Relaxed structures from a DFT study of Al at the coincidence interface of Cu(111) with two sheets of graphene

They can include metastable forms and reference structures, such as a clean host or a free molecule. Learned potentials proposed many of the starting structures, and made any amorphous part.

A periodic cell (AlCu107), relaxed in r2SCAN+rVV10:
108
Lattice="10.6787 0 0 0 10.6787 0 0 0 10.6787" pbc="T T T"
Cu 0.006 0.009 0.001
Cu 3.553 0.009 0.001
Al 7.119 0.009 0.001
Cu 1.779 1.791 0.002
Cu 5.328 1.801 0.002
Cu 8.911 1.801 0.002
Cu 0.004 3.573 0.001
Cu 3.555 3.573 0.001
Cu 7.12 3.575 0.002
Cu 1.78 5.348 0.001
Cu 5.337 5.348 0.002
Cu 8.901 5.348 0.001
Cu 0.004 7.123 0.001
Cu 3.555 7.123 0.001
Cu 7.118 7.121 0.001
Cu 1.78 8.906 0.001
Cu 5.327 8.896 0.001
Cu 8.91 8.895 0.001
Cu 1.78 0.009 1.784
Cu 5.328 0.009 1.793
Cu 8.911 0.009 1.793
Cu 0.004 1.793 1.785
Cu 3.555 1.792 1.785
Cu 7.12 1.801 1.794
Cu 1.78 3.571 1.783
Cu 5.336 3.573 1.785
Cu 8.903 3.574 1.785
Cu 0.002 5.348 1.782
Cu 3.558 5.348 1.782
Cu 7.119 5.349 1.783
Cu 1.78 7.126 1.783
Cu 5.335 7.124 1.785
Cu 8.902 7.123 1.784
Cu 0.004 8.904 1.785
Cu 3.556 8.904 1.785
Cu 7.119 8.896 1.793
Cu 0.005 0.009 3.566
Cu 3.555 0.009 3.566
Cu 7.119 0.009 3.567
Cu 1.78 1.791 3.563
Cu 5.335 1.793 3.565
Cu 8.903 1.793 3.566
Cu 0.003 3.571 3.563
Cu 3.557 3.572 3.563
Cu 7.119 3.573 3.566
Cu 1.78 5.348 3.562
Cu 5.338 5.348 3.563
Cu 8.901 5.349 3.563
Cu 0.003 7.126 3.563
Cu 3.557 7.125 3.563
Cu 7.119 7.124 3.565
Cu 1.78 8.906 3.563
Cu 5.335 8.904 3.565
Cu 8.902 8.904 3.565
Cu 1.78 0.009 5.341
Cu 5.337 0.009 5.341
Cu 8.901 0.009 5.34
Cu 0.002 1.791 5.341
Cu 3.557 1.791 5.34
Cu 7.119 1.79 5.34
Cu 1.78 3.57 5.341
Cu 5.337 3.571 5.341
Cu 8.901 3.571 5.341
Cu 0.001 5.349 5.341
Cu 3.558 5.348 5.341
Cu 7.119 5.348 5.34
Cu 1.78 7.126 5.34
Cu 5.337 7.126 5.34
Cu 8.901 7.126 5.341
Cu 0.002 8.905 5.341
Cu 3.557 8.906 5.34
Cu 7.118 8.906 5.341
Cu 0.004 0.009 7.115
Cu 3.554 0.009 7.115
Cu 7.119 0.009 7.114
Cu 1.779 1.791 7.118
Cu 5.336 1.793 7.116
Cu 8.903 1.793 7.116
Cu 0.002 3.571 7.118
Cu 3.557 3.571 7.118
Cu 7.119 3.573 7.116
Cu 1.78 5.348 7.119
Cu 5.337 5.348 7.118
Cu 8.9 5.348 7.118
Cu 0.003 7.125 7.118
Cu 3.557 7.125 7.118
Cu 7.119 7.123 7.116
Cu 1.78 8.906 7.118
Cu 5.335 8.904 7.116
Cu 8.903 8.904 7.116
Cu 1.779 0.009 8.898
Cu 5.327 0.009 8.888
Cu 8.91 0.009 8.888
Cu 0.004 1.792 8.896
Cu 3.555 1.793 8.896
Cu 7.119 1.801 8.889
Cu 1.779 3.57 8.899
Cu 5.336 3.573 8.897
Cu 8.902 3.573 8.896
Cu 0.002 5.348 8.899
Cu 3.557 5.348 8.899
Cu 7.119 5.348 8.898
Cu 1.78 7.126 8.898
Cu 5.335 7.123 8.896
Cu 8.902 7.124 8.896
Cu 0.004 8.904 8.896
Cu 3.555 8.904 8.896
Cu 7.118 8.896 8.887

A periodic cell (AlCu108), relaxed in r2SCAN+rVV10:
109
Lattice="10.6787 0 0 0 10.6787 0 0 0 10.6787" pbc="T T T"
Cu 3.601 0.012 0.009
Cu 7.089 0.013 0.009
Al 0.006 1.008 0.008
Cu 5.344 1.806 0.01
Cu 2.046 1.945 0.011
Cu 8.646 1.945 0.01
Cu 0.006 3.541 0.01
Cu 7.044 3.65 0.01
Cu 3.645 3.651 0.01
Cu 1.789 5.344 0.009
Cu 8.901 5.343 0.011
Cu 5.344 5.352 0.01
Cu 3.642 7.05 0.009
Cu 7.047 7.048 0.009
Cu 0.005 7.121 0.01
Cu 2.062 8.759 0.009
Cu 8.624 8.759 0.008
Cu 5.346 8.894 0.009
Cu 0.003 9.571 0.012
Cu 1.704 0.007 1.707
Cu 8.986 0.007 1.708
Cu 5.345 0.01 1.799
Cu 3.599 1.791 1.829
Cu 7.091 1.79 1.829
Cu 1.818 3.606 1.823
Cu 5.345 3.575 1.821
Cu 8.871 3.604 1.824
Cu 0.005 5.344 1.793
Cu 3.585 5.351 1.818
Cu 7.105 5.352 1.818
Cu 1.813 7.097 1.817
Cu 5.344 7.127 1.82
Cu 8.877 7.099 1.818
Cu 3.599 8.91 1.829
Cu 7.09 8.909 1.831
Cu 0.006 1.943 2.049
Cu 0.006 8.759 2.069
Cu 0.005 0.012 3.605
Cu 3.554 0.01 3.558
Cu 7.136 0.011 3.559
Cu 1.824 1.791 3.603
Cu 5.345 1.778 3.588
Cu 8.866 1.791 3.605
Cu 3.584 3.569 3.588
Cu 7.105 3.57 3.588
Cu 0.005 3.65 3.65
Cu 1.813 5.351 3.59
Cu 5.345 5.352 3.589
Cu 8.876 5.351 3.589
Cu 0.005 7.049 3.647
Cu 3.582 7.131 3.586
Cu 7.107 7.131 3.587
Cu 1.827 8.91 3.605
Cu 5.345 8.921 3.588
Cu 8.863 8.91 3.605
Cu 1.793 0.01 5.349
Cu 5.345 0.011 5.349
Cu 8.896 0.011 5.35
Cu 0.006 1.806 5.348
Cu 3.583 1.778 5.349
Cu 7.106 1.779 5.349
Cu 1.816 3.574 5.349
Cu 5.344 3.564 5.349
Cu 8.873 3.574 5.349
Cu 0.005 5.352 5.349
Cu 3.584 5.352 5.349
Cu 7.105 5.351 5.349
Cu 1.815 7.127 5.349
Cu 5.345 7.137 5.349
Cu 8.874 7.126 5.349
Cu 0.005 8.895 5.349
Cu 3.584 8.921 5.349
Cu 7.105 8.922 5.349
Cu 0.006 3.65 7.048
Cu 0.005 0.013 7.093
Cu 3.553 0.011 7.139
Cu 7.136 0.011 7.14
Cu 1.823 1.791 7.095
Cu 5.344 1.779 7.111
Cu 8.865 1.791 7.094
Cu 3.583 3.569 7.109
Cu 7.105 3.569 7.11
Cu 1.813 5.351 7.108
Cu 5.345 5.35 7.109
Cu 8.876 5.35 7.109
Cu 0.005 7.049 7.051
Cu 3.583 7.131 7.111
Cu 7.107 7.13 7.111
Cu 1.826 8.91 7.093
Cu 5.345 8.921 7.11
Cu 8.863 8.909 7.094
Cu 0.004 1.945 8.648
Cu 0.005 8.761 8.631
Cu 5.344 0.011 8.899
Cu 3.599 1.791 8.87
Cu 7.09 1.792 8.87
Cu 1.818 3.604 8.875
Cu 5.344 3.574 8.877
Cu 8.871 3.605 8.875
Cu 0.006 5.343 8.905
Cu 3.584 5.35 8.879
Cu 7.105 5.35 8.88
Cu 1.813 7.098 8.879
Cu 5.344 7.126 8.878
Cu 8.876 7.096 8.88
Cu 3.599 8.91 8.867
Cu 7.089 8.909 8.866
Cu 1.703 0.008 8.99
Cu 8.984 0.009 8.99

A periodic cell (Cu108), relaxed in r2SCAN+rVV10:
108
Lattice="10.6787 0 0 0 10.6787 0 0 0 10.6787" pbc="T T T"
Cu 0.005 0.001 0.01
Cu 3.565 0 0.01
Cu 7.124 0 0.01
Cu 1.785 1.78 0.01
Cu 5.345 1.78 0.01
Cu 8.904 1.78 0.01
Cu 0.005 3.559 0.01
Cu 3.565 3.56 0.01
Cu 7.124 3.56 0.01
Cu 1.785 5.34 0.01
Cu 5.345 5.34 0.01
Cu 8.904 5.34 0.01
Cu 0.005 7.119 0.01
Cu 3.565 7.119 0.01
Cu 7.125 7.119 0.01
Cu 1.785 8.899 0.01
Cu 5.345 8.899 0.01
Cu 8.904 8.899 0.01
Cu 1.785 0.001 1.79
Cu 5.345 0 1.79
Cu 8.904 0 1.79
Cu 0.005 1.78 1.79
Cu 3.565 1.78 1.79
Cu 7.124 1.78 1.79
Cu 1.785 3.56 1.79
Cu 5.345 3.56 1.79
Cu 8.904 3.56 1.79
Cu 0.005 5.34 1.789
Cu 3.565 5.34 1.79
Cu 7.124 5.34 1.789
Cu 1.785 7.119 1.789
Cu 5.345 7.119 1.789
Cu 8.904 7.119 1.789
Cu 0.005 8.899 1.789
Cu 3.565 8.899 1.789
Cu 7.125 8.899 1.789
Cu 0.005 0 3.569
Cu 3.565 0 3.569
Cu 7.124 0 3.569
Cu 1.785 1.78 3.569
Cu 5.344 1.78 3.569
Cu 8.904 1.78 3.569
Cu 0.005 3.56 3.569
Cu 3.565 3.56 3.569
Cu 7.124 3.56 3.569
Cu 1.785 5.34 3.569
Cu 5.344 5.34 3.569
Cu 8.904 5.34 3.569
Cu 0.005 7.119 3.569
Cu 3.565 7.119 3.569
Cu 7.125 7.119 3.569
Cu 1.785 8.899 3.569
Cu 5.344 8.899 3.569
Cu 8.904 8.899 3.569
Cu 1.785 0 5.349
Cu 5.345 0 5.349
Cu 8.904 0 5.349
Cu 0.005 1.78 5.349
Cu 3.565 1.78 5.349
Cu 7.124 1.78 5.349
Cu 1.785 3.56 5.349
Cu 5.345 3.56 5.349
Cu 8.904 3.56 5.349
Cu 0.005 5.34 5.349
Cu 3.565 5.339 5.349
Cu 7.124 5.34 5.349
Cu 1.785 7.119 5.349
Cu 5.345 7.119 5.349
Cu 8.904 7.119 5.349
Cu 0.005 8.899 5.349
Cu 3.565 8.899 5.349
Cu 7.124 8.899 5.349
Cu 0.005 0 7.129
Cu 3.565 0 7.129
Cu 7.124 0 7.129
Cu 1.785 1.78 7.129
Cu 5.345 1.78 7.129
Cu 8.904 1.78 7.129
Cu 0.005 3.56 7.129
Cu 3.565 3.56 7.129
Cu 7.124 3.56 7.129
Cu 1.785 5.34 7.129
Cu 5.345 5.34 7.129
Cu 8.904 5.34 7.129
Cu 0.005 7.119 7.129
Cu 3.565 7.119 7.129
Cu 7.125 7.119 7.129
Cu 1.785 8.899 7.129
Cu 5.345 8.899 7.129
Cu 8.904 8.899 7.129
Cu 1.785 0 8.909
Cu 5.344 0 8.909
Cu 8.904 0 8.908
Cu 0.005 1.78 8.908
Cu 3.565 1.78 8.909
Cu 7.124 1.78 8.909
Cu 1.785 3.56 8.909
Cu 5.345 3.56 8.909
Cu 8.904 3.56 8.909
Cu 0.005 5.34 8.909
Cu 3.565 5.34 8.909
Cu 7.124 5.34 8.909
Cu 1.785 7.119 8.909
Cu 5.344 7.119 8.909
Cu 8.904 7.119 8.909
Cu 0.005 8.899 8.909
Cu 3.565 8.899 8.909
Cu 7.125 8.899 8.909

A periodic cell (C52Cu84), relaxed in r2SCAN+rVV10 with the first 38 atoms held:
136
Lattice="7.5521 4.3602 0 -7.5521 4.3602 0 0 0 22.0995" pbc="T T T"
C -0.976 0.973 15.995
C 1.734 1.643 15.992
C 3.09 1.979 15.993
C -0.589 2.314 15.988
C 0.766 2.649 15.987
C -2.913 2.985 15.992
C -1.558 3.321 15.987
C 3.478 3.32 15.992
C -5.236 3.655 15.992
C 4.833 3.656 15.995
C -3.881 3.991 15.993
C 1.154 3.991 15.981
C 2.509 4.326 15.987
C -6.204 4.662 15.993
C -1.17 4.662 15.981
C 0.186 4.997 15.978
C 5.22 4.997 15.995
C -3.494 5.333 15.992
C -2.138 5.669 15.987
C 2.897 5.668 15.988
C 4.252 6.003 15.995
C 0.573 6.339 15.981
C 1.929 6.674 15.987
C -1.75 7.01 15.988
C -0.395 7.345 15.987
C -0.008 8.687 15.992
Cu -1.072 1.363 19.25
Cu 1.446 1.365 19.251
Cu -4.851 3.545 19.251
Cu -2.331 3.542 19.253
Cu 0.188 3.544 19.256
Cu 2.705 3.546 19.253
Cu 5.22 3.543 19.25
Cu -3.59 5.722 19.251
Cu -1.074 5.722 19.256
Cu 1.443 5.726 19.256
Cu 3.961 5.725 19.25
Cu 0.183 7.905 19.253
Cu -2.327 2.093 1.233
Cu 0.191 2.094 1.234
Cu 2.709 2.093 1.233
Cu -6.103 4.274 1.233
Cu -3.586 4.273 1.234
Cu -1.068 4.273 1.234
Cu 1.45 4.273 1.234
Cu 3.967 4.273 1.233
Cu 6.484 4.274 1.233
Cu -2.327 6.453 1.234
Cu 0.19 6.454 1.234
Cu 2.708 6.454 1.234
Cu -1.069 1.366 3.286
Cu 1.449 1.366 3.287
Cu -4.845 3.546 3.287
Cu -2.328 3.546 3.287
Cu 0.19 3.546 3.288
Cu 2.708 3.546 3.287
Cu 5.225 3.546 3.286
Cu -3.586 5.726 3.287
Cu -1.069 5.726 3.288
Cu 1.449 5.726 3.288
Cu 3.966 5.726 3.286
Cu 0.19 7.907 3.287
Cu 0.19 0.639 5.34
Cu -3.587 2.819 5.34
Cu -1.069 2.819 5.34
Cu 1.449 2.819 5.341
Cu 3.966 2.818 5.34
Cu -4.845 4.999 5.34
Cu -2.328 4.998 5.341
Cu 0.189 4.999 5.342
Cu 2.706 4.999 5.34
Cu 5.224 4.999 5.339
Cu -1.069 7.179 5.34
Cu 1.447 7.179 5.341
Cu -2.323 2.095 7.385
Cu 0.196 2.096 7.388
Cu 2.713 2.094 7.388
Cu -6.099 4.276 7.388
Cu -3.582 4.275 7.388
Cu -1.064 4.275 7.389
Cu 1.453 4.275 7.389
Cu 3.971 4.274 7.385
Cu 6.488 4.275 7.386
Cu -2.323 6.454 7.388
Cu 0.194 6.455 7.389
Cu 2.711 6.455 7.387
Cu -1.065 1.37 9.417
Cu 1.454 1.37 9.423
Cu -4.842 3.548 9.422
Cu -2.326 3.548 9.42
Cu 0.194 3.549 9.423
Cu 2.713 3.546 9.421
Cu 5.231 3.548 9.417
Cu -3.581 5.727 9.423
Cu -1.064 5.728 9.423
Cu 1.453 5.727 9.422
Cu 3.969 5.727 9.416
Cu 0.195 7.911 9.421
C 0.299 1.307 12.687
C 1.655 1.643 12.681
C -2.024 1.978 12.697
C -0.669 2.313 12.69
C -4.348 2.649 12.689
C -2.992 2.985 12.691
C 2.042 2.985 12.683
C 3.397 3.321 12.689
C -5.316 3.655 12.682
C -0.281 3.655 12.683
C 1.074 3.991 12.682
C 6.108 3.991 12.694
C -2.605 4.326 12.684
C 7.464 4.326 12.689
C -1.25 4.662 12.682
C 3.785 4.662 12.695
C -4.929 4.997 12.681
C 5.14 4.997 12.7
C -3.574 5.333 12.682
C 1.461 5.333 12.682
C 2.817 5.668 12.69
C -0.863 6.003 12.681
C 0.493 6.339 12.681
C -3.187 6.674 12.686
C -1.831 7.009 12.688
C 0.88 7.68 12.683
Cu 0.186 0.638 21.285
Cu -3.591 2.817 21.285
Cu -1.073 2.817 21.286
Cu 1.445 2.817 21.287
Cu 3.962 2.816 21.285
Cu -4.849 4.997 21.285
Cu -2.333 4.996 21.287
Cu 0.186 4.997 21.289
Cu 2.704 4.997 21.286
Cu 5.22 4.997 21.284
Cu -1.074 7.178 21.286
Cu 1.444 7.178 21.287

A periodic cell (AlC52Cu83), relaxed in r2SCAN+rVV10 with the first 38 atoms held:
136
Lattice="7.5521 4.3602 0 -7.5521 4.3602 0 0 0 22.0995" pbc="T T T"
C -0.976 0.972 15.995
C 1.734 1.643 15.992
C 3.09 1.979 15.993
C -0.589 2.314 15.988
C 0.766 2.649 15.987
C -2.912 2.985 15.992
C -1.557 3.321 15.987
C 3.477 3.32 15.992
C -5.236 3.655 15.992
C 4.833 3.656 15.995
C -3.881 3.991 15.993
C 1.154 3.991 15.98
C 2.509 4.326 15.987
C -6.204 4.662 15.993
C -1.17 4.662 15.98
C 0.186 4.997 15.978
C 5.22 4.997 15.995
C -3.493 5.333 15.992
C -2.138 5.668 15.987
C 2.897 5.668 15.988
C 4.252 6.003 15.995
C 0.573 6.339 15.98
C 1.929 6.674 15.987
C -1.75 7.01 15.988
C -0.395 7.345 15.987
C -0.008 8.686 15.992
Cu -1.072 1.363 19.25
Cu 5.219 3.543 19.25
Cu 3.962 5.725 19.25
Cu 1.446 1.365 19.251
Cu -4.851 3.544 19.251
Cu -2.331 3.541 19.253
Cu 0.188 3.544 19.256
Cu 2.705 3.545 19.253
Cu -3.59 5.722 19.251
Cu -1.074 5.722 19.256
Cu 1.443 5.726 19.256
Cu 0.183 7.905 19.253
Cu -2.329 2.093 1.225
Cu 0.189 2.094 1.227
Cu 2.708 2.092 1.226
Cu -6.104 4.274 1.225
Cu -3.586 4.273 1.225
Cu -1.068 4.273 1.228
Cu 1.449 4.272 1.228
Cu 3.966 4.272 1.226
Cu 6.482 4.274 1.226
Cu -2.326 6.454 1.227
Cu 0.19 6.454 1.226
Cu 2.707 6.452 1.226
Cu -1.071 1.369 3.277
Cu 1.448 1.368 3.276
Cu -4.844 3.547 3.272
Cu -2.325 3.548 3.276
Cu 0.191 3.547 3.281
Cu 2.709 3.543 3.278
Cu 5.226 3.547 3.28
Cu -3.583 5.727 3.276
Cu -1.065 5.729 3.278
Cu 1.45 5.725 3.276
Cu 3.966 5.725 3.275
Cu 0.189 7.909 3.275
Cu 0.181 0.642 5.325
Cu -3.588 2.817 5.317
Cu -1.073 2.821 5.332
Cu 1.445 2.816 5.333
Cu 3.965 2.815 5.332
Cu -4.848 5 5.318
Cu -2.324 5.001 5.326
Cu 0.19 4.998 5.333
Cu 2.704 4.991 5.326
Cu 5.219 4.998 5.331
Cu -1.071 7.18 5.332
Cu 1.444 7.177 5.318
Cu -2.328 2.095 7.372
Cu 0.189 2.095 7.38
Cu 2.709 2.091 7.375
Cu -6.102 4.276 7.359
Cu -3.584 4.275 7.358
Cu -1.065 4.277 7.382
Cu 1.453 4.272 7.382
Cu 3.966 4.271 7.379
Cu 6.485 4.277 7.378
Cu -2.322 6.453 7.381
Cu 0.194 6.455 7.375
Cu 2.708 6.454 7.359
Cu -1.068 1.371 9.409
Cu 1.448 1.376 9.42
Cu -2.32 3.549 9.416
Cu 0.192 3.549 9.415
Cu 2.713 3.545 9.414
Cu 5.23 3.547 9.41
Cu -3.577 5.732 9.419
Cu -1.062 5.73 9.415
Cu 1.45 5.722 9.42
Cu 3.971 5.72 9.415
Cu 0.188 7.912 9.416
Al -4.843 3.548 9.498
C -0.054 0.035 12.723
C 0.334 1.377 12.716
C 1.689 1.712 12.717
C -1.99 2.048 12.725
C -0.634 2.383 12.712
C -4.313 2.719 12.748
C -2.957 3.054 12.738
C 2.077 3.054 12.706
C 3.432 3.39 12.709
C -5.282 3.725 12.747
C -0.247 3.725 12.702
C 1.108 4.06 12.702
C 6.143 4.06 12.715
C -2.571 4.396 12.723
C -1.215 4.731 12.706
C 3.819 4.732 12.72
C -4.894 5.067 12.736
C 5.175 5.067 12.722
C -3.539 5.402 12.724
C 1.496 5.402 12.714
C 2.851 5.737 12.732
C -0.828 6.073 12.705
C 0.527 6.408 12.718
C -3.152 6.744 12.71
C -1.797 7.079 12.709
C 0.914 7.749 12.734
Cu 0.185 0.638 21.282
Cu -3.592 2.817 21.281
Cu -1.074 2.817 21.283
Cu 1.444 2.816 21.283
Cu 3.962 2.816 21.282
Cu -4.85 4.997 21.282
Cu -2.332 4.997 21.284
Cu 0.186 4.997 21.285
Cu 2.703 4.996 21.283
Cu 5.219 4.997 21.28
Cu -1.073 7.178 21.283
Cu 1.444 7.178 21.283

A periodic cell (AlC52Cu83), relaxed in r2SCAN+rVV10 with the first 38 atoms held:
136
Lattice="7.5521 4.3602 0 -7.5521 4.3602 0 0 0 22.0995" pbc="T T T"
C -0.976 0.972 15.995
C 1.734 1.643 15.992
C 3.09 1.979 15.993
C -0.589 2.314 15.988
C 0.766 2.649 15.987
C -2.912 2.985 15.992
C -1.557 3.321 15.987
C 3.477 3.32 15.992
C -5.236 3.655 15.992
C 4.833 3.656 15.995
C -3.881 3.991 15.993
C 1.154 3.991 15.98
C 2.509 4.326 15.987
C -6.204 4.662 15.993
C -1.17 4.662 15.98
C 0.186 4.997 15.978
C 5.22 4.997 15.995
C -3.493 5.333 15.992
C -2.138 5.668 15.987
C 2.897 5.668 15.988
C 4.252 6.003 15.995
C 0.573 6.339 15.98
C 1.929 6.674 15.987
C -1.75 7.01 15.988
C -0.395 7.345 15.987
C -0.008 8.686 15.992
Cu -1.072 1.363 19.25
Cu 5.219 3.543 19.25
Cu 3.962 5.725 19.25
Cu 1.446 1.365 19.251
Cu -4.851 3.544 19.251
Cu -2.331 3.541 19.253
Cu 0.188 3.544 19.256
Cu 2.705 3.545 19.253
Cu -3.59 5.722 19.251
Cu -1.074 5.722 19.256
Cu 1.443 5.726 19.256
Cu 0.183 7.905 19.253
Cu -2.328 2.095 1.226
Cu 0.19 2.094 1.227
Cu 2.707 2.095 1.227
Cu -6.104 4.274 1.229
Cu -3.588 4.275 1.228
Cu -1.07 4.275 1.228
Cu 1.449 4.275 1.227
Cu 3.967 4.275 1.228
Cu 6.483 4.274 1.228
Cu -2.329 6.455 1.229
Cu 0.189 6.455 1.228
Cu 2.707 6.456 1.228
Cu -1.068 1.368 3.277
Cu 1.449 1.368 3.278
Cu -4.845 3.55 3.283
Cu 5.225 3.55 3.282
Cu -2.329 3.551 3.277
Cu 0.191 3.55 3.275
Cu 2.71 3.551 3.278
Cu -3.589 5.731 3.28
Cu -1.07 5.73 3.279
Cu 1.451 5.731 3.279
Cu 3.969 5.732 3.279
Cu 0.19 7.907 3.28
Cu 0.187 0.635 5.328
Cu -3.589 2.824 5.335
Cu -1.074 2.821 5.32
Cu 1.447 2.821 5.321
Cu 3.961 2.824 5.335
Cu -4.851 5.002 5.336
Cu -2.337 5.005 5.329
Cu 0.187 5.004 5.322
Cu 2.71 5.006 5.329
Cu 5.224 5.002 5.334
Cu -1.074 7.179 5.335
Cu 1.446 7.18 5.336
Cu -2.324 2.101 7.375
Cu 0.192 2.099 7.362
Cu 2.707 2.099 7.378
Cu -6.104 4.278 7.386
Cu -3.587 4.282 7.385
Cu -1.068 4.279 7.363
Cu 1.451 4.28 7.362
Cu 3.969 4.282 7.382
Cu 6.487 4.277 7.382
Cu -2.329 6.458 7.385
Cu 0.19 6.457 7.379
Cu 2.711 6.46 7.385
Cu -1.07 1.37 9.417
Cu 1.454 1.371 9.426
Cu -4.845 3.554 9.419
Cu -2.334 3.554 9.421
Cu 2.718 3.553 9.42
Cu 5.23 3.553 9.414
Cu -3.584 5.734 9.42
Cu -1.069 5.74 9.425
Cu 1.455 5.739 9.423
Cu 3.969 5.734 9.414
Cu 0.193 7.915 9.418
Al 0.192 3.556 9.502
C 0.39 1.317 12.732
C 1.745 1.653 12.723
C -1.934 1.989 12.732
C -0.579 2.323 12.746
C -4.257 2.66 12.707
C -2.902 2.995 12.718
C 2.133 2.995 12.732
C 3.488 3.331 12.717
C -5.226 3.666 12.703
C -0.191 3.666 12.748
C 1.165 4.002 12.744
C 6.199 4.001 12.716
C -2.515 4.337 12.717
C -1.16 4.672 12.733
C 3.875 4.672 12.718
C -4.839 5.007 12.706
C 5.231 5.007 12.722
C -3.483 5.343 12.705
C 1.552 5.343 12.725
C 2.907 5.679 12.716
C -0.773 6.013 12.719
C 0.583 6.349 12.716
C -3.096 6.685 12.709
C -1.741 7.02 12.711
C 0.971 7.69 12.707
C 0.002 8.696 12.717
Cu 0.185 0.638 21.282
Cu -3.591 2.818 21.282
Cu -1.073 2.818 21.284
Cu 1.445 2.818 21.284
Cu 3.961 2.818 21.282
Cu -4.85 4.998 21.282
Cu -2.334 4.997 21.284
Cu 0.185 4.998 21.286
Cu 2.704 4.999 21.284
Cu 5.221 4.998 21.281
Cu -1.075 7.178 21.284
Cu 1.443 7.178 21.284

A periodic cell (AlC52Cu83), relaxed in r2SCAN+rVV10 with the first 38 atoms held:
136
Lattice="7.5521 4.3602 0 -7.5521 4.3602 0 0 0 22.0995" pbc="T T T"
C -0.976 0.972 15.995
C 1.734 1.643 15.992
C 3.09 1.979 15.993
C -0.589 2.314 15.988
C 0.766 2.649 15.987
C -2.912 2.985 15.992
C -1.557 3.321 15.987
C 3.477 3.32 15.992
C -5.236 3.655 15.992
C 4.833 3.656 15.995
C -3.881 3.991 15.993
C 1.154 3.991 15.98
C 2.509 4.326 15.987
C -6.204 4.662 15.993
C -1.17 4.662 15.98
C 0.186 4.997 15.978
C 5.22 4.997 15.995
C -3.493 5.333 15.992
C -2.138 5.668 15.987
C 2.897 5.668 15.988
C 4.252 6.003 15.995
C 0.573 6.339 15.98
C 1.929 6.674 15.987
C -1.75 7.01 15.988
C -0.395 7.345 15.987
C -0.008 8.686 15.992
Cu -1.072 1.363 19.25
Cu 5.219 3.543 19.25
Cu 3.962 5.725 19.25
Cu 1.446 1.365 19.251
Cu -4.851 3.544 19.251
Cu -2.331 3.541 19.253
Cu 0.188 3.544 19.256
Cu 2.705 3.545 19.253
Cu -3.59 5.722 19.251
Cu -1.074 5.722 19.256
Cu 1.443 5.726 19.256
Cu 0.183 7.905 19.253
Cu -2.325 2.095 1.226
Cu 0.194 2.094 1.226
Cu 2.712 2.096 1.227
Cu -6.099 4.276 1.225
Cu -3.582 4.275 1.227
Cu -1.065 4.273 1.228
Cu 1.452 4.274 1.228
Cu 3.969 4.275 1.226
Cu 6.486 4.276 1.225
Cu -2.323 6.455 1.226
Cu 0.193 6.455 1.226
Cu 2.71 6.455 1.226
Cu -1.064 1.371 3.275
Cu 1.457 1.371 3.276
Cu -2.321 3.55 3.28
Cu 0.197 3.546 3.278
Cu 2.714 3.55 3.28
Cu -4.837 3.551 3.276
Cu 5.23 3.551 3.275
Cu -3.576 5.731 3.277
Cu -1.062 5.728 3.276
Cu 1.455 5.728 3.276
Cu 3.969 5.731 3.277
Cu 0.196 7.91 3.272
Cu 0.195 0.644 5.317
Cu -3.584 2.825 5.332
Cu -1.066 2.82 5.332
Cu 1.455 2.819 5.333
Cu 3.972 2.824 5.332
Cu -4.834 5.005 5.326
Cu -2.32 5.001 5.332
Cu 0.194 4.995 5.327
Cu 2.709 5.001 5.332
Cu 5.223 5.005 5.324
Cu -1.066 7.181 5.317
Cu 1.454 7.181 5.318
Cu -2.32 2.099 7.378
Cu 0.201 2.097 7.374
Cu 2.722 2.098 7.381
Cu -6.091 4.281 7.358
Cu -3.574 4.282 7.38
Cu -1.056 4.277 7.381
Cu 1.458 4.276 7.382
Cu 3.976 4.281 7.378
Cu 6.494 4.28 7.356
Cu -2.314 6.46 7.373
Cu 0.201 6.458 7.36
Cu 2.715 6.46 7.373
Cu -1.059 1.382 9.414
Cu 1.468 1.381 9.418
Cu -4.825 3.555 9.416
Cu -2.316 3.554 9.412
Cu 0.204 3.553 9.415
Cu 2.724 3.552 9.413
Cu 5.235 3.555 9.414
Cu -3.569 5.734 9.414
Cu -1.056 5.729 9.42
Cu 1.466 5.726 9.419
Cu 3.977 5.734 9.409
Al 0.207 7.917 9.495
C 0.317 1.311 12.731
C 1.672 1.647 12.712
C -2.007 1.982 12.719
C -0.651 2.317 12.717
C -4.33 2.653 12.716
C -2.975 2.988 12.709
C 2.059 2.988 12.701
C 3.415 3.324 12.708
C -5.298 3.659 12.727
C -0.264 3.659 12.704
C 1.091 3.995 12.703
C 6.125 3.994 12.746
C -2.588 4.33 12.703
C -1.232 4.665 12.707
C 3.802 4.666 12.715
C -4.912 5.001 12.713
C 5.158 5.001 12.73
C -3.556 5.336 12.704
C 1.479 5.336 12.713
C 2.834 5.672 12.714
C -0.845 6.007 12.725
C 0.51 6.342 12.734
C -3.169 6.678 12.712
C -1.814 7.013 12.732
C 0.898 7.684 12.745
C 7.481 4.33 12.751
Cu 0.187 0.638 21.281
Cu -3.59 2.818 21.282
Cu -1.072 2.817 21.283
Cu 1.447 2.817 21.283
Cu 3.964 2.818 21.282
Cu -4.847 4.998 21.282
Cu -2.33 4.997 21.283
Cu 0.187 4.997 21.285
Cu 2.704 4.998 21.282
Cu 5.221 4.998 21.28
Cu -1.072 7.179 21.283
Cu 1.445 7.179 21.283
